Relaxed surfaces of GeSe (Fm-3m)

Miller indices refer to the conventional cell with roughly a = 5.6 Å. A slab's termination, or an adsorbate's site, needn't be the most stable one. Unless it was free, the lattice is the bulk crystal's, which may come from another functional.

A (110) slab (8 Ge and 8 Se atoms), relaxed in RPBE with the first 4 atoms held:
16
Lattice="5.7204 0 0 0 8.0899 0 0 0 21.9899" pbc="T T F"
Ge 0 0 10.995
Se 2.86 0 10.995
Ge 0 4.045 10.995
Se 2.86 4.045 10.995
Se 2.86 0 6.985
Ge 0 0 7.246
Ge 2.86 1.681 8.957
Se 0 1.891 8.98
Se 0 6.199 8.98
Ge 2.86 6.408 8.957
Se 0 2.154 13.01
Ge 2.86 2.363 13.033
Ge 2.86 5.726 13.033
Se 0 5.936 13.01
Ge 0 4.045 14.744
Se 2.86 4.045 15.005

A (110) slab with C added as an adsorbate (1 C, 8 Ge and 8 Se atoms), relaxed in RPBE with the first 10 atoms held:
17
Lattice="5.7204 0 0 0 8.0899 0 0 0 21.9899" pbc="T T F"
Se 2.86 0 5.735
Ge 0 0 5.996
Ge 2.86 1.681 7.707
Se 0 1.891 7.73
Se 0 6.199 7.73
Ge 2.86 6.408 7.707
Ge 0 0 9.745
Se 2.86 0 9.745
Ge 0 4.045 9.745
Se 2.86 4.045 9.745
Ge 3.013 5.729 11.65
Se 0.045 5.936 11.698
Se 5.145 2.062 11.768
C 0.66 2.774 12.909
Ge 2.501 2.224 13.296
Ge 0.225 4.518 13.922
Se 3.25 4.445 14.101

A (110) slab with C added as an adsorbate (1 C, 8 Ge and 8 Se atoms), relaxed in RPBE with the first 10 atoms held:
17
Lattice="5.7204 0 0 0 8.0899 0 0 0 21.9899" pbc="T T F"
Se 2.86 0 5.735
Ge 0 0 5.996
Ge 2.86 1.681 7.707
Se 0 1.891 7.73
Se 0 6.199 7.73
Ge 2.86 6.408 7.707
Ge 0 0 9.745
Se 2.86 0 9.745
Ge 0 4.045 9.745
Se 2.86 4.045 9.745
Ge 2.789 2.274 11.601
Se 5.696 5.918 11.677
Se 0.164 2.107 11.759
Ge 2.438 5.721 11.95
Ge 4.763 3.882 13.27
Se 1.962 4.589 14.486
C 0.403 3.774 14.674

A (110) slab with C added as an adsorbate (1 C, 8 Ge and 8 Se atoms, net moment 1 μB), relaxed in RPBE with the first 10 atoms held:
17
Lattice="5.7204 0 0 0 8.0899 0 0 0 21.9899" pbc="T T F"
Se 2.86 0 5.735
Ge 0 0 5.996
Ge 2.86 1.681 7.707
Se 0 1.891 7.73
Se 0 6.199 7.73
Ge 2.86 6.408 7.707
Ge 0 0 9.745
Se 2.86 0 9.745
Ge 0 4.045 9.745
Se 2.86 4.045 9.745
C 2.786 0.02 11.726
Se 0.024 5.969 11.741
Se 0.034 2.138 11.759
Ge 2.711 2.229 11.912
Ge 2.718 5.897 11.915
Ge 0.076 4.064 13.555
Se 2.606 4.081 13.95

A (110) slab (8 Ge and 8 Se atoms), relaxed in RPBE with the first 10 atoms held:
16
Lattice="5.7204 0 0 0 8.0899 0 0 0 21.9899" pbc="T T F"
Se 2.86 0 5.735
Ge 0 0 5.996
Ge 2.86 1.681 7.707
Se 0 1.891 7.73
Se 0 6.199 7.73
Ge 2.86 6.408 7.707
Ge 0 0 9.745
Se 2.86 0 9.745
Ge 0 4.045 9.745
Se 2.86 4.045 9.745
Se 5.658 2.143 11.775
Ge 2.973 2.343 11.789
Ge 2.971 5.751 11.791
Se 5.657 5.947 11.776
Ge 0.169 4.044 13.534
Se 2.785 4.046 13.782

A (110) slab with O added as an adsorbate (8 Ge, 1 O and 8 Se atoms), relaxed in RPBE with the first 10 atoms held:
17
Lattice="5.7204 0 0 0 8.0899 0 0 0 21.9899" pbc="T T F"
Se 2.86 0 5.735
Ge 0 0 5.996
Ge 2.86 1.681 7.707
Se 0 1.891 7.73
Se 0 6.199 7.73
Ge 2.86 6.408 7.707
Ge 0 0 9.745
Se 2.86 0 9.745
Ge 0 4.045 9.745
Se 2.86 4.045 9.745
Se 0.087 2.14 11.781
Ge 2.661 2.334 11.821
Ge 2.659 5.746 11.825
Se 0.087 5.94 11.786
Ge 5.137 4.038 13.402
Se 2.683 4.037 13.902
O 0.622 4.036 14.64

A (100) slab (6 Ge and 6 Se atoms), relaxed in r2SCAN with the first 4 atoms held:
12
Lattice="3.9735 0 0 0 3.9735 0 0 0 27.9483" pbc="T T F"
Se 0 0 12.569
Ge 1.987 1.987 12.569
Ge 0 0 15.379
Se 1.987 1.987 15.379
Se 0 0 6.885
Ge 1.987 1.987 7.011
Ge 0 0 9.46
Se 1.987 1.987 9.562
Se 0 0 18.387
Ge 1.987 1.987 18.488
Ge 0 0 20.937
Se 1.987 1.987 21.064

A (210) slab (12 Ge and 12 Se atoms), relaxed in r2SCAN with the first 8 atoms held:
24
Lattice="5.6193 0 0 -2.8097 6.2826 0 0 0 27.7217" pbc="T T F"
Se 0 3.77 11.976
Ge 2.81 3.77 11.976
Se 0 0 13.233
Ge 2.81 0 13.233
Ge 0 2.513 14.489
Se 2.81 2.513 14.489
Se 0 5.026 15.746
Ge 2.81 5.026 15.746
Se 0 6.236 6.992
Ge 0 0.015 7.174
Ge 2.81 2.213 8.14
Se 0 2.358 8.123
Ge 0 5.128 9.314
Se 2.81 5.086 9.425
Ge 0 1.312 10.585
Se 2.81 1.279 10.579
Se 0 1.234 17.143
Ge 2.81 1.201 17.137
Se 2.81 3.71 18.296
Ge 0 3.668 18.407
Se 2.81 0.155 19.599
Ge 0 0.3 19.582
Ge 2.81 2.498 20.547
Se 0 2.559 20.73

A (110) slab (16 Ge and 16 Se atoms), relaxed in r2SCAN with the first 12 atoms held:
32
Lattice="5.6193 0 0 0 7.9469 0 0 0 29.7939" pbc="T T F"
Se 0 1.987 12.91
Ge 2.81 1.987 12.91
Se 0 5.96 12.91
Ge 2.81 5.96 12.91
Ge 0 0 14.897
Se 2.81 0 14.897
Ge 0 3.973 14.897
Se 2.81 3.973 14.897
Se 0 1.987 16.884
Ge 2.81 1.987 16.884
Se 0 5.96 16.884
Ge 2.81 5.96 16.884
Se 2.81 0 6.983
Ge 0 0 7.144
Ge 2.81 1.779 8.814
Se 0 1.91 8.817
Se 0 6.037 8.817
Ge 2.81 6.168 8.814
Ge 0 0 10.638
Se 2.81 0 10.744
Se 2.81 3.973 11.088
Ge 0 3.973 11.158
Ge 0 0 18.636
Se 2.81 0 18.705
Se 2.81 3.973 19.05
Ge 0 3.973 19.155
Se 0 2.064 20.977
Ge 2.81 2.194 20.98
Ge 2.81 5.753 20.98
Se 0 5.883 20.977
Ge 0 3.973 22.65
Se 2.81 3.973 22.811

A (111) slab (10 Ge and 10 Se atoms), relaxed in r2SCAN with the first 10 atoms held:
20
Lattice="3.9735 0 0 0 6.8822 0 0 0 30.1216" pbc="T T F"
Se 0 0 11.816
Se 1.987 3.441 11.816
Ge 1.987 1.147 13.439
Ge 0 4.588 13.439
Se 0 2.294 15.061
Se 1.987 5.735 15.061
Ge 0 0 16.683
Ge 1.987 3.441 16.683
Se 1.987 1.147 18.305
Se 0 4.588 18.305
Ge 0 6.868 7.224
Se 0 4.7 8.435
Se 1.987 1.126 8.503
Ge 1.987 5.664 9.894
Ge 0 2.17 10.449
Ge 0 2.418 19.673
Ge 1.987 5.807 20.227
Se 1.987 3.462 21.619
Se 0 6.771 21.687
Ge 0 4.603 22.898
